Relaxed point defects in SbAsP2Ga4 (Pmn21)

Each is one defect in a periodic cell, named by the atoms that it adds and removes. Nearby atoms may have rearranged, and its site needn't be the most stable one. Unless it was free, the lattice is the bulk crystal's, which may come from another functional.

One P vacancy (As6Ga24P11Sb6, charge -3), loosely relaxed in r2SCAN+rVV10:
47
Lattice="0 6.899 -6.5726 7.9577 0 -6.5726 -7.9577 -6.899 -6.5726" pbc="T T T"
Ga 0.035 -1.16 -17.071
As 0.025 1.199 -16.378
Ga 5.956 4.566 -14.054
Ga -2.083 -2.303 -13.998
Ga 0.032 1.231 -13.933
Ga 0.214 -5.127 -13.831
Ga 3.96 1.055 -13.837
Sb 0.191 -1.294 -13.196
As -3.995 -1.016 -13.161
P -2.04 -4.508 -13.124
P -1.929 2.308 -13.127
P 2.027 2.312 -13.12
Ga 1.774 -4.531 -11.259
Ga -1.952 2.377 -10.753
Ga 1.899 2.4 -10.756
Ga 6.085 2.403 -10.778
Ga -1.922 -4.535 -10.725
Ga 3.952 -1.374 -10.735
Ga -3.995 -1.309 -10.687
Ga 4 5.604 -10.68
Ga 0.035 -1.208 -10.569
P -5.96 -2.401 -9.855
P 1.995 -2.4 -9.874
P -1.968 -2.318 -9.855
Sb 3.996 1.119 -9.89
Sb -4.105 1.189 -9.882
As -0.015 1.186 -9.877
P 1.99 4.592 -9.866
P 5.987 4.58 -9.859
Sb -3.997 -5.752 -9.793
Ga -5.924 -3.292 -7.462
Ga -2.062 -2.418 -7.452
Ga 2.093 -2.434 -7.519
Ga 2.103 4.582 -7.468
Ga 0.009 1.34 -7.429
Ga 4.001 1.176 -7.258
Ga -4.197 -5.338 -7.065
As -4.135 -1.421 -6.619
As 3.988 -1.2 -6.576
Sb 0.024 -1.124 -6.578
P -1.987 2.346 -6.59
P 2.003 2.364 -6.642
Sb 0.072 5.978 -6.581
Ga 1.905 2.366 -4.271
Ga 0.004 -1.124 -3.95
P -1.965 -2.308 -3.299
As 0.003 1.23 -3.241

One P vacancy (As6Ga24P11Sb6, charge +1), loosely relaxed in r2SCAN+rVV10:
47
Lattice="0 6.899 -6.5726 7.9577 0 -6.5726 -7.9577 -6.899 -6.5726" pbc="T T T"
Ga 0.008 -1.17 -17.038
As 0.031 1.248 -16.523
Ga -2.075 -2.457 -14.053
Ga 0.108 1.356 -14.068
Ga 5.903 4.52 -14.07
Ga 1.988 -2.599 -13.888
Ga -3.537 0.918 -13.891
Ga 3.95 1.161 -13.89
Ga 0.031 -5.501 -13.835
Sb -0.029 -1.123 -13.174
P 2.026 2.343 -13.151
P -2.034 -4.596 -13.088
As -3.978 -1.305 -13.071
P -1.873 2.361 -13.141
Ga 1.807 -4.418 -11.189
Ga 1.882 2.407 -10.777
Ga 6.04 2.409 -10.754
Ga -1.943 -4.478 -10.721
Ga 3.977 -1.294 -10.711
Ga -1.899 2.403 -10.747
Ga 3.963 5.568 -10.702
Ga -3.998 -1.334 -10.597
Ga -0.014 -1.115 -10.552
P 1.962 -2.331 -9.972
Sb -4.076 1.205 -10.003
Sb 3.958 1.165 -9.852
P 1.98 4.577 -9.869
P 5.962 4.589 -9.857
Sb -4.023 -5.751 -9.839
P -1.966 -2.291 -9.85
As -0.002 1.222 -9.839
P -5.992 -2.369 -9.744
Ga 2.078 -2.421 -7.557
Ga -2.061 -2.376 -7.483
Ga 2.079 4.48 -7.509
Ga 0.006 1.331 -7.392
Ga 3.961 1.141 -7.242
As -4.028 -1.261 -6.599
As 3.971 -1.213 -6.595
Sb 0.024 -1.128 -6.565
P -2.003 2.332 -6.578
P 1.994 2.335 -6.555
Sb 0.058 5.765 -6.524
Ga 1.845 2.422 -4.192
Ga 0.01 -1.145 -3.925
P -1.976 -2.299 -3.303
As -0.007 1.224 -3.192

One P vacancy (As6Ga24P11Sb6, charge -1), loosely relaxed in r2SCAN+rVV10:
47
Lattice="0 6.899 -6.5726 7.9577 0 -6.5726 -7.9577 -6.899 -6.5726" pbc="T T T"
Ga 0.004 -1.149 -17.136
As 0.125 1.248 -16.568
Ga 1.727 -2.887 -14.079
Ga 0.062 1.336 -14.071
Ga 5.917 4.574 -14.063
Ga 0.187 -5.119 -13.981
Ga -2.148 -2.344 -14.016
Ga 3.96 1.06 -13.757
Ga -4.205 1.36 -13.342
Sb -0.01 -1.125 -13.194
P -2.051 -4.531 -13.122
As -4.047 -1.152 -13.093
P -1.957 2.292 -13.138
P 2.017 2.319 -13.143
Ga 2.177 -4.654 -11.14
Ga 3.996 -1.363 -10.769
Ga -1.823 2.369 -10.756
Ga 1.934 2.403 -10.764
Ga 6.08 2.44 -10.784
Ga -1.923 -4.525 -10.725
Ga -3.967 -1.375 -10.638
Ga 0.061 -1.206 -10.571
Ga 3.955 5.659 -10.626
P 2.047 -2.46 -9.988
P -6.013 -2.374 -9.869
P -1.927 -2.336 -9.859
Sb 4.02 1.127 -9.901
P 1.985 4.581 -9.855
P 5.966 4.619 -9.856
Sb -3.881 1.087 -9.775
As 0.071 1.166 -9.849
Sb -4.036 -5.688 -9.615
Ga 2.102 -2.445 -7.561
Ga -2.109 -2.442 -7.471
Ga 2.031 4.54 -7.46
Ga 0.002 1.314 -7.401
Ga 3.978 1.175 -7.277
As -4.179 -1.442 -6.647
Sb -0.007 -1.167 -6.606
As 3.958 -1.175 -6.565
P 1.988 2.341 -6.611
P -1.992 2.352 -6.583
Sb 0.035 5.991 -6.62
Ga 1.914 2.373 -4.251
Ga 0.014 -1.158 -3.966
P -1.955 -2.324 -3.312
As 0 1.22 -3.295

One P vacancy (As6Ga24P11Sb6, charge -2, atomic moments summing to 0.6 μB), loosely relaxed in r2SCAN+rVV10:
47
Lattice="0 6.899 -6.5726 7.9577 0 -6.5726 -7.9577 -6.899 -6.5726" pbc="T T T"
Ga 0.038 -1.156 -17.09
As 0.081 1.234 -16.482
Ga 5.94 4.562 -14.057
Ga 0.16 -5.163 -13.965
Ga -2.118 -2.318 -14.003
Ga 0.053 1.287 -14.005
Ga 3.958 1.046 -13.805
Sb 0.096 -1.219 -13.195
P -2.048 -4.519 -13.131
As -4.023 -1.074 -13.131
P -1.943 2.288 -13.142
P 2.03 2.316 -13.134
Ga 1.992 -4.533 -11.156
Ga -1.89 2.372 -10.769
Ga 1.921 2.397 -10.763
Ga 6.083 2.433 -10.784
Ga -1.92 -4.529 -10.736
Ga 3.984 -1.363 -10.75
Ga -3.989 -1.35 -10.665
Ga 3.979 5.634 -10.658
Ga 0.042 -1.19 -10.568
P 2.021 -2.387 -9.901
P -1.948 -2.325 -9.866
Sb 4.018 1.128 -9.899
As 0.023 1.188 -9.861
P 1.989 4.584 -9.866
P 5.983 4.61 -9.856
P -5.982 -2.403 -9.827
Sb -3.994 1.137 -9.838
Sb -4.008 -5.721 -9.714
Ga -2.082 -2.445 -7.47
Ga 2.099 -2.427 -7.521
Ga 2.08 4.558 -7.47
Ga -6.104 -3.148 -7.423
Ga 0.004 1.33 -7.412
Ga 3.987 1.175 -7.27
Ga -4.249 -5.403 -6.917
As -4.151 -1.451 -6.63
As 3.983 -1.186 -6.569
Sb 0.001 -1.143 -6.593
P -1.996 2.343 -6.587
P 1.996 2.353 -6.627
Sb 0.063 5.973 -6.595
Ga 1.92 2.371 -4.261
Ga 0.007 -1.155 -3.964
P -1.959 -2.323 -3.302
As 0.001 1.214 -3.294

One P vacancy (As6Ga24P11Sb6, charge -4, atomic moments summing to 0.5 μB), loosely relaxed in r2SCAN+rVV10:
47
Lattice="0 6.899 -6.5726 7.9577 0 -6.5726 -7.9577 -6.899 -6.5726" pbc="T T T"
Ga 0.036 -1.15 -17.083
As 0.031 1.206 -16.379
Ga 5.993 4.623 -14.06
Ga -2.065 -2.373 -13.987
Ga 0.246 -5.103 -13.854
Ga 0.009 1.228 -13.93
Ga 4.025 1.101 -13.804
Sb 0.181 -1.297 -13.194
As -3.968 -1.086 -13.168
P -2.016 -4.571 -13.123
P -1.966 2.3 -13.13
P 2.02 2.304 -13.131
Ga 1.784 -4.505 -11.27
Ga -1.966 2.37 -10.759
Ga 1.895 2.396 -10.772
Ga 6.102 2.418 -10.796
Ga -1.929 -4.552 -10.727
Ga 3.958 -1.353 -10.748
Ga -4.019 -1.328 -10.688
Ga 3.996 5.613 -10.669
Ga 0.021 -1.214 -10.572
P -5.988 -2.408 -9.854
P 1.996 -2.377 -9.872
P -1.979 -2.333 -9.856
Sb 4.007 1.136 -9.897
Sb -4.112 1.184 -9.866
As -0.02 1.187 -9.882
P 1.982 4.583 -9.867
P 5.994 4.582 -9.853
Sb -4.007 -5.745 -9.76
Ga -2.09 -2.426 -7.453
Ga 2.081 -2.438 -7.517
Ga 2.107 4.559 -7.462
Ga -5.892 -3.267 -7.425
Ga 0.016 1.344 -7.435
Ga 3.995 1.166 -7.255
Ga -4.271 -5.373 -6.978
As -4.125 -1.337 -6.629
As 3.983 -1.208 -6.576
Sb 0.005 -1.133 -6.6
P 1.991 2.345 -6.64
P -1.925 2.417 -6.605
Sb 0.096 6.016 -6.593
Ga 1.893 2.356 -4.267
Ga -0.002 -1.143 -3.978
P -1.969 -2.312 -3.304
As -0.007 1.205 -3.254

One As vacancy (As5Ga24P12Sb6, charge -3), loosely relaxed in r2SCAN+rVV10:
47
Lattice="0 6.899 -6.5726 7.9577 0 -6.5726 -7.9577 -6.899 -6.5726" pbc="T T T"
Ga 0.172 -0.791 -16.814
Ga -0.089 1.446 -14.553
Ga -2.021 -2.456 -14.074
Ga -0.024 -5.654 -14.037
Ga 5.915 4.484 -14.036
Ga -3.998 1.148 -13.807
Ga 3.891 1.153 -13.821
Sb -0.013 -1.015 -13.232
P 1.922 2.305 -13.151
P -1.964 -4.592 -13.107
As -3.952 -1.233 -13.141
P -2.062 2.313 -13.098
Ga 1.261 -4.604 -10.781
Ga -2.093 2.413 -10.753
Ga 1.883 2.437 -10.786
Ga 6.079 2.388 -10.788
Ga 3.914 -1.373 -10.706
Ga -3.977 -1.312 -10.651
Ga 4.069 5.564 -10.66
Ga -1.291 -4.461 -10.632
Ga -0.004 -1.071 -10.562
Sb -3.631 -5.738 -9.87
P -5.918 -2.399 -9.88
P 1.895 -2.378 -9.888
Sb 3.967 1.128 -9.863
Sb -4.291 1.211 -9.878
P 6.069 4.567 -9.888
P -1.941 -2.25 -9.846
As -0.072 1.29 -9.846
P 2.024 4.614 -9.842
Ga -5.94 -2.458 -7.493
Ga 2.084 -2.45 -7.503
Ga -2.108 -2.439 -7.472
Ga 2.066 4.499 -7.455
Ga 0.001 1.303 -7.393
Ga 4.037 1.155 -7.237
P -6.021 -4.636 -6.591
As -4.02 -1.223 -6.584
Sb -0.005 -1.182 -6.583
As 3.978 -1.222 -6.57
P -2.036 2.287 -6.597
P 2.026 2.297 -6.587
Sb 0.001 5.727 -6.47
Ga 2.102 2.337 -4.198
Ga 0.011 -1.181 -3.966
P -2.003 -2.298 -3.273
As 0.087 1.186 -3.347

One As vacancy (As5Ga24P12Sb6, charge +1), loosely relaxed in r2SCAN+rVV10:
47
Lattice="0 6.899 -6.5726 7.9577 0 -6.5726 -7.9577 -6.899 -6.5726" pbc="T T T"
Ga 0.019 -1.611 -17.231
Ga 0 -5.54 -14.057
Ga 5.867 4.486 -14.06
Ga -2.085 -2.449 -14.047
Ga 3.949 1.149 -13.862
Ga -4 1.138 -13.836
Ga -0.022 1.357 -13.556
As -3.964 -1.208 -13.154
Sb 0.002 -1.176 -13.197
P -1.964 -4.591 -13.124
P -2.072 2.375 -13.138
P 2.014 2.388 -13.134
Ga -1.348 -4.475 -10.766
Ga 1.357 -4.464 -10.788
Ga 6.069 2.326 -10.809
Ga -3.958 -1.273 -10.696
Ga 3.942 -1.334 -10.722
Ga -2.078 2.439 -10.734
Ga 1.881 2.46 -10.734
Ga 4.001 5.62 -10.702
Ga -0.009 -1.042 -10.512
Sb -3.649 -5.715 -9.869
P -5.897 -2.396 -9.854
P -1.935 -2.277 -9.896
P 1.92 -2.29 -9.901
Sb 3.959 1.135 -9.858
Sb -4.298 1.233 -9.904
As -0.084 1.305 -9.851
P 5.949 4.502 -9.852
P 2.002 4.636 -9.855
Ga -5.851 -2.44 -7.482
Ga -2.057 -2.367 -7.535
Ga 2.059 -2.355 -7.532
Ga 2.103 4.486 -7.48
Ga -0.004 1.33 -7.392
Ga 4.004 1.15 -7.234
P -5.997 -4.591 -6.568
As -3.975 -1.203 -6.603
As 3.974 -1.205 -6.582
Sb -0.006 -1.135 -6.577
P -2.028 2.314 -6.605
P 2.018 2.314 -6.59
Sb 0.004 5.772 -6.615
Ga 2.089 2.316 -4.221
Ga -0.003 -1.171 -3.966
P -2.008 -2.281 -3.29
As 0.087 1.195 -3.339

One As vacancy (As5Ga24P12Sb6, charge -1), loosely relaxed in r2SCAN+rVV10:
47
Lattice="0 6.899 -6.5726 7.9577 0 -6.5726 -7.9577 -6.899 -6.5726" pbc="T T T"
Ga 0.041 -0.872 -16.654
Ga 0.047 0.974 -14.334
Ga 0.007 -5.616 -14.05
Ga -2.086 -2.476 -14.045
Ga 5.933 4.523 -14.012
Ga 3.973 1.146 -13.884
Ga -3.958 1.123 -13.849
P -1.913 2.204 -13.265
P -2.006 -4.634 -13.193
P 1.917 2.209 -13.245
As -3.973 -1.228 -13.145
Sb -0.004 -1.278 -13.042
Ga -1.374 -4.391 -10.859
Ga 1.281 -4.431 -10.833
Ga -2.017 2.404 -10.846
Ga 1.844 2.405 -10.828
Ga 6.09 2.423 -10.77
Ga 3.968 -1.319 -10.704
Ga -4.007 -1.236 -10.664
Ga 4.011 5.621 -10.667
Ga -0.013 -1.053 -10.432
Sb -3.681 -5.672 -9.906
P 1.933 -2.297 -9.872
P -1.975 -2.241 -9.879
Sb 3.964 1.176 -9.872
Sb -4.286 1.29 -9.945
P 1.99 4.603 -9.861
P -5.956 -2.299 -9.815
As -0.081 1.298 -9.826
P 6.014 4.612 -9.833
Ga -2.056 -2.486 -7.524
Ga 2.06 -2.489 -7.51
Ga -5.856 -2.458 -7.448
Ga -0.006 1.323 -7.364
Ga 2.036 4.523 -7.441
Ga 3.952 1.117 -7.238
P -5.972 -4.625 -6.593
As 3.945 -1.259 -6.573
As -3.937 -1.231 -6.59
Sb -0.004 -1.18 -6.599
P -2.018 2.328 -6.577
P 1.995 2.333 -6.561
Sb 0.003 5.826 -6.362
Ga 2.043 2.411 -4.182
Ga 0.009 -1.165 -3.985
P -1.974 -2.303 -3.294
As 0.079 1.205 -3.341

One As vacancy (As5Ga24P12Sb6, charge -2, atomic moments summing to 0.6 μB), loosely relaxed in r2SCAN+rVV10:
47
Lattice="0 6.899 -6.5726 7.9577 0 -6.5726 -7.9577 -6.899 -6.5726" pbc="T T T"
Ga 0.078 -0.927 -16.789
Ga 0.044 1.226 -14.502
Ga -2.045 -2.445 -14.055
Ga -0.002 -5.631 -14.041
Ga 5.916 4.494 -14.03
Ga -3.979 1.153 -13.815
Ga 3.939 1.151 -13.845
P -1.986 -4.603 -13.171
P -1.967 2.258 -13.193
P 1.942 2.271 -13.171
As -3.959 -1.22 -13.141
Sb -0.002 -1.108 -13.143
Ga 1.246 -4.489 -10.754
Ga -1.351 -4.416 -10.8
Ga -2.06 2.409 -10.812
Ga 1.864 2.427 -10.793
Ga 6.082 2.39 -10.774
Ga 3.936 -1.353 -10.707
Ga -3.996 -1.273 -10.657
Ga 4.037 5.597 -10.661
Ga -0.016 -1.06 -10.504
Sb -3.649 -5.704 -9.878
P 1.908 -2.321 -9.864
P -1.961 -2.248 -9.866
Sb 3.96 1.141 -9.867
Sb -4.306 1.251 -9.905
P 6.02 4.567 -9.859
P -5.929 -2.371 -9.842
As -0.084 1.296 -9.835
P 2.008 4.614 -9.845
Ga -5.91 -2.461 -7.46
Ga -2.082 -2.461 -7.497
Ga 2.075 -2.462 -7.49
Ga 0 1.311 -7.38
Ga 2.065 4.509 -7.448
Ga 3.993 1.136 -7.241
P -6.007 -4.625 -6.556
As -3.982 -1.23 -6.588
Sb -0.007 -1.178 -6.586
As 3.968 -1.233 -6.566
P -2.019 2.303 -6.581
P 2.013 2.314 -6.573
Sb 0.001 5.765 -6.444
Ga 2.082 2.359 -4.189
Ga 0.009 -1.176 -3.97
P -1.992 -2.304 -3.285
As 0.087 1.192 -3.339

One Sb vacancy (As6Ga24P12Sb5, charge +3), relaxed in r2SCAN+rVV10:
47
Lattice="0 6.899 -6.5726 7.9577 0 -6.5726 -7.9577 -6.899 -6.5726" pbc="T T T"
Ga -0.004 -1.161 -17.057
As -0.011 1.221 -16.433
Ga -2.347 -2.634 -14.211
Ga -0.006 1.75 -14.096
Ga 5.917 4.474 -14.065
Ga 0.013 -5.623 -14.026
Ga -3.966 1.119 -13.87
Ga 3.991 1.178 -13.858
P -1.953 -4.625 -13.129
As -3.909 -1.21 -13.129
P -2.044 2.327 -13.129
P 2.018 2.312 -13.117
Ga -1.924 -4.492 -10.765
Ga 1.898 -4.507 -10.782
Ga -1.933 2.437 -10.762
Ga 6.053 2.377 -10.808
Ga -3.979 -1.289 -10.685
Ga 4.001 -1.299 -10.653
Ga 1.93 2.428 -10.748
Ga 3.958 5.594 -10.724
Ga 0.014 -1.129 -10.088
Sb -3.992 -5.744 -9.888
P -5.973 -2.332 -9.894
P -1.996 -2.314 -9.877
P 2.012 -2.339 -9.889
Sb -3.986 1.166 -9.878
Sb 3.99 1.162 -9.856
As -0.005 1.258 -9.905
P 1.988 4.6 -9.866
P 5.971 4.564 -9.906
Ga -5.571 -2.626 -7.626
Ga -2.125 -2.392 -7.484
Ga 2.081 -2.413 -7.49
Ga 2.107 4.471 -7.497
Ga 0.005 1.315 -7.418
Ga 3.972 1.137 -7.243
P -5.97 -4.636 -6.571
Sb -0.024 -1.156 -6.575
As 3.997 -1.219 -6.597
P -1.994 2.308 -6.6
P 2.001 2.312 -6.591
As -4.056 -1.156 -6.541
Sb 0.032 5.742 -6.543
Ga 1.879 2.381 -4.23
Ga 0.005 -1.153 -3.943
P -1.962 -2.303 -3.289
As -0.008 1.205 -3.308

One Sb vacancy (As6Ga24P12Sb5, charge -3), relaxed in r2SCAN+rVV10:
47
Lattice="0 6.899 -6.5726 7.9577 0 -6.5726 -7.9577 -6.899 -6.5726" pbc="T T T"
Ga 0.053 -1.132 -17.193
As -0.01 1.157 -16.316
Ga 5.873 4.452 -14.075
Ga -1.25 -2.005 -14.029
Ga -0.04 -5.607 -13.929
Ga 1.429 -2.393 -13.837
Ga 3.869 1.088 -13.774
Ga -0.324 0.68 -13.712
Ga -4.033 1.137 -13.729
As -3.724 -1.241 -13.174
P 1.817 2.159 -13.153
P -2.065 2.324 -13.151
P -1.907 -4.379 -13.135
Ga 0.137 -1.112 -11.143
Ga -1.892 2.431 -10.778
Ga 1.899 2.425 -10.794
Ga 6.067 2.448 -10.768
Ga -1.843 -4.471 -10.74
Ga 1.874 -4.53 -10.706
Ga -3.951 -1.348 -10.704
Ga 3.96 -1.332 -10.717
Ga 4.065 5.627 -10.7
P -1.875 -2.253 -9.945
P 1.965 -2.31 -9.88
As 0.02 1.208 -9.896
Sb 3.993 1.171 -9.861
P 2.049 4.615 -9.903
P 6.059 4.628 -9.866
Sb -3.963 -5.699 -9.827
P -5.981 -2.289 -9.805
Sb -3.953 1.145 -9.836
Ga -2.188 -2.41 -7.561
Ga 2.001 -2.511 -7.512
Ga 0.001 1.337 -7.451
Ga 2.251 4.517 -7.517
Ga 4.061 1.243 -7.223
Sb 0.052 5.693 -6.651
As -4.253 -1.3 -6.611
As 3.958 -1.211 -6.596
Sb -0.071 -1.145 -6.599
P -2.058 2.273 -6.58
P 2.012 2.347 -6.578
P -6.027 -4.631 -6.522
Ga 1.912 2.461 -4.181
Ga 0.035 -1.126 -3.971
P -1.961 -2.282 -3.31
As 0.009 1.235 -3.271

One Sb vacancy (As6Ga24P12Sb5, charge +1), relaxed in r2SCAN+rVV10:
47
Lattice="0 6.899 -6.5726 7.9577 0 -6.5726 -7.9577 -6.899 -6.5726" pbc="T T T"
Ga 0.003 -1.219 -17.189
As -0.014 1.16 -16.452
Ga -0.016 1.651 -14.106
Ga 5.917 4.454 -14.102
Ga 0.018 -5.656 -13.962
Ga -1.501 -2.383 -14.02
Ga 1.525 -2.383 -14.044
Ga -4.009 1.107 -13.823
Ga 3.969 1.107 -13.825
As -3.705 -1.274 -13.165
P -2.041 2.33 -13.162
P -1.917 -4.571 -13.131
P 2.001 2.3 -13.134
Ga -1.916 -4.518 -10.769
Ga 1.88 -4.527 -10.794
Ga -1.947 2.422 -10.794
Ga 1.941 2.408 -10.757
Ga 6.077 2.403 -10.775
Ga -4.003 -1.302 -10.724
Ga 3.963 -1.293 -10.738
Ga 4.019 5.583 -10.686
Ga -0.008 -1.158 -10.146
Sb -4.004 -5.743 -9.87
P -6.006 -2.316 -9.862
P -2.015 -2.326 -9.867
P 2 -2.344 -9.878
Sb -3.989 1.153 -9.87
As -0.011 1.241 -9.919
Sb 4.005 1.155 -9.857
P 2.013 4.584 -9.887
P 6.032 4.569 -9.848
Ga -2.241 -2.367 -7.477
Ga 2.072 -2.398 -7.476
Ga 2.266 4.478 -7.52
Ga 0.007 1.318 -7.413
Ga 4.019 1.185 -7.236
P -6.005 -4.584 -6.573
As -4.277 -1.24 -6.615
Sb -0.074 -1.156 -6.577
As 4.024 -1.211 -6.583
P -2.014 2.295 -6.59
P 2.012 2.322 -6.595
Sb 0.098 5.681 -6.638
Ga 1.875 2.411 -4.21
Ga 0.012 -1.154 -3.944
P -1.987 -2.308 -3.332
As 0.003 1.198 -3.279

One Sb vacancy (As6Ga24P12Sb5, charge -1), loosely relaxed in r2SCAN+rVV10:
47
Lattice="0 6.899 -6.5726 7.9577 0 -6.5726 -7.9577 -6.899 -6.5726" pbc="T T T"
Ga 0.063 -1.246 -17.162
As -0.021 1.148 -16.437
Ga -1.557 -2.357 -14.109
Ga -0.048 1.619 -14.093
Ga 5.911 4.447 -14.081
Ga -0.009 -5.622 -13.925
Ga 3.966 1.069 -13.817
Ga -4.069 1.201 -13.793
Ga 1.123 -2.166 -13.47
As -3.736 -1.219 -13.181
P -2.051 2.365 -13.153
P -1.967 -4.547 -13.127
P 1.986 2.275 -13.134
Ga 0.238 -1.306 -10.955
Ga -1.862 2.391 -10.767
Ga 1.915 2.392 -10.758
Ga 6.072 2.382 -10.798
Ga -1.925 -4.489 -10.748
Ga 1.929 -4.537 -10.69
Ga -3.989 -1.385 -10.707
Ga 4.003 -1.347 -10.72
Ga 4.024 5.6 -10.691
P -1.889 -2.285 -9.955
As 0.044 1.095 -9.987
Sb -4.019 -5.72 -9.852
Sb -3.93 1.099 -9.869
Sb 4.004 1.136 -9.862
P 2.03 4.579 -9.898
P 6.013 4.567 -9.923
P 2.06 -2.363 -9.789
P -5.991 -2.304 -9.704
Ga -2.226 -2.347 -7.576
Ga 0.027 1.286 -7.498
Ga 2.254 4.503 -7.525
Ga 2.063 -2.41 -7.449
Ga 4.01 1.188 -7.236
As -4.309 -1.27 -6.603
Sb -0.078 -1.151 -6.586
As 4.014 -1.208 -6.568
P -1.997 2.261 -6.616
P 2.002 2.339 -6.595
Sb 0.088 5.695 -6.625
P -6.09 -4.497 -6.478
Ga 1.865 2.483 -4.179
Ga 0.034 -1.143 -3.956
P -1.932 -2.323 -3.311
As 0.008 1.21 -3.259

One Sb vacancy (As6Ga24P12Sb5, charge -2, atomic moments summing to 0.6 μB), relaxed in r2SCAN+rVV10:
47
Lattice="0 6.899 -6.5726 7.9577 0 -6.5726 -7.9577 -6.899 -6.5726" pbc="T T T"
Ga 0.038 -1.149 -17.201
As -0.021 1.166 -16.4
Ga 5.888 4.457 -14.078
Ga -1.427 -1.872 -13.989
Ga -0.037 -5.577 -13.928
Ga -0.32 0.794 -13.916
Ga 3.912 1.105 -13.766
Ga 1.518 -2.29 -13.717
Ga -4.064 1.179 -13.75
P -1.901 -4.332 -13.159
P 1.822 2.13 -13.177
P -2.06 2.311 -13.164
As -3.82 -1.194 -13.14
Ga 0.167 -1.258 -11.065
Ga -1.885 -4.482 -10.775
Ga -1.88 2.394 -10.791
Ga 1.895 2.38 -10.815
Ga 6.072 2.437 -10.751
Ga 1.907 -4.537 -10.7
Ga -3.987 -1.348 -10.664
Ga 4.005 -1.342 -10.701
Ga 4.054 5.61 -10.703
As 0.023 1.128 -9.951
P -1.904 -2.281 -9.947
P 2.02 -2.338 -9.852
Sb 3.997 1.16 -9.864
P 2.044 4.574 -9.917
P 6.052 4.629 -9.85
Sb -3.987 -5.713 -9.839
Sb -3.942 1.135 -9.826
P -6.022 -2.281 -9.741
Ga -2.149 -2.421 -7.565
Ga 2.02 -2.517 -7.491
Ga 0.008 1.295 -7.468
Ga 2.221 4.509 -7.535
Ga 4.048 1.273 -7.235
Sb 0.052 5.714 -6.656
As -4.164 -1.275 -6.592
Sb -0.051 -1.168 -6.587
As 3.978 -1.199 -6.598
P -2.024 2.286 -6.576
P 1.993 2.354 -6.574
P -6.041 -4.58 -6.506
Ga 1.886 2.467 -4.158
Ga 0.042 -1.147 -3.961
P -1.934 -2.321 -3.311
As 0.005 1.217 -3.261

One Sb vacancy (As6Ga24P12Sb5, charge -4, atomic moments summing to 0.6 μB), loosely relaxed in r2SCAN+rVV10:
47
Lattice="0 6.899 -6.5726 7.9577 0 -6.5726 -7.9577 -6.899 -6.5726" pbc="T T T"
Ga 0.027 -1.13 -17.172
As -0.008 1.181 -16.34
Ga 5.885 4.464 -14.08
Ga -0.023 -5.581 -13.916
Ga 1.46 -2.261 -13.847
Ga -1.227 -1.984 -13.834
Ga 3.92 1.118 -13.767
Ga -0.215 0.659 -13.737
Ga -4.046 1.148 -13.718
As -3.767 -1.228 -13.172
P 1.882 2.197 -13.156
P -2.044 2.296 -13.159
P -1.948 -4.436 -13.141
Ga 0.024 -1.204 -11.249
Ga -1.875 -4.495 -10.754
Ga -1.898 2.42 -10.79
Ga 1.883 2.416 -10.793
Ga 6.07 2.481 -10.75
Ga 1.872 -4.509 -10.742
Ga -3.983 -1.343 -10.709
Ga 3.957 -1.317 -10.724
Ga 4.065 5.597 -10.687
P -1.937 -2.284 -9.919
P 1.946 -2.289 -9.912
As 0.004 1.168 -9.932
Sb 3.993 1.18 -9.858
P 2.034 4.602 -9.889
Sb -3.978 -5.725 -9.82
P -5.991 -2.292 -9.825
Sb -3.966 1.156 -9.833
P 6.05 4.637 -9.796
Ga 2.022 -2.509 -7.54
Ga -2.185 -2.438 -7.542
Ga 0.009 1.316 -7.478
Ga 2.23 4.503 -7.498
Ga 4.063 1.193 -7.216
P -6.014 -4.551 -6.552
As -4.167 -1.258 -6.61
Sb -0.054 -1.163 -6.607
As 3.957 -1.236 -6.592
P -2.016 2.293 -6.578
P 2.013 2.315 -6.589
Sb 0.05 5.708 -6.641
Ga 1.911 2.452 -4.19
Ga 0.03 -1.13 -3.977
P -1.968 -2.287 -3.318
As 0.004 1.235 -3.268

One Ga vacancy (As6Ga23P12Sb6, charge -3), relaxed in r2SCAN+rVV10:
47
Lattice="0 6.899 -6.5726 7.9577 0 -6.5726 -7.9577 -6.899 -6.5726" pbc="T T T"
Ga -0.016 -1.112 -17.087
As -0.003 1.25 -16.43
Ga 5.881 4.481 -14.087
Ga 0.009 -5.574 -13.966
Ga -1.943 -2.362 -14.038
Ga 1.98 -2.35 -14.038
Ga -0.001 1.165 -13.942
Ga -3.97 1.146 -13.78
Ga 3.951 1.135 -13.826
P -2.006 -4.569 -13.151
P 1.974 2.319 -13.152
As -3.942 -1.228 -13.133
P -1.99 2.31 -13.133
Sb 0.009 -1.191 -12.798
Ga 1.793 2.42 -10.758
Ga 6.022 2.425 -10.785
Ga -1.931 -4.419 -10.743
Ga 1.934 -4.418 -10.732
Ga 3.936 -1.363 -10.678
Ga -1.825 2.415 -10.726
Ga 3.973 5.595 -10.718
Ga -3.949 -1.395 -10.642
Sb -3.98 -5.749 -9.853
P -6.016 -2.298 -9.867
P -1.919 -2.258 -9.921
P 1.905 -2.228 -9.944
Sb -3.959 1.129 -9.889
As 0 1.07 -9.95
Sb 3.934 1.17 -9.899
P 1.995 4.605 -9.879
P 5.971 4.604 -9.873
Ga -2.111 -2.456 -7.595
Ga 2.086 -2.449 -7.618
Ga 0 1.333 -7.536
Ga 2.117 4.49 -7.499
Ga 3.99 1.158 -7.272
Sb -0.009 -1.159 -6.653
P -5.956 -4.562 -6.569
As -3.974 -1.228 -6.58
As 3.961 -1.214 -6.607
P -2.01 2.31 -6.595
P 1.993 2.316 -6.587
Sb 0.009 5.738 -6.58
Ga 1.897 2.424 -4.201
Ga 0.013 -1.142 -4.02
P -1.96 -2.271 -3.313
As -0.014 1.226 -3.299
